Relaxed surfaces of MgZnAu (P4/nmm)

Miller indices refer to the conventional cell with roughly a = 3.9 Å, c = 7.1 Å. A slab's termination, or an adsorbate's site, needn't be the most stable one. Unless it was free, the lattice is the bulk crystal's, which may come from another functional.

A (001) slab (4 Au, 4 Mg and 4 Zn atoms), relaxed in r2SCAN:
12
Lattice="3.7798 0 0 0 3.7798 0 0 0 27.3607" pbc="T T F"
Mg 0.945 0.945 7.419
Au 2.835 2.835 8.08
Zn 2.835 0.945 9.975
Zn 0.945 2.835 9.975
Au 0.945 0.945 11.853
Mg 2.835 2.835 12.734
Mg 0.945 0.945 14.627
Au 2.835 2.835 15.507
Zn 2.835 0.945 17.386
Zn 0.945 2.835 17.386
Au 0.945 0.945 19.281
Mg 2.835 2.835 19.942
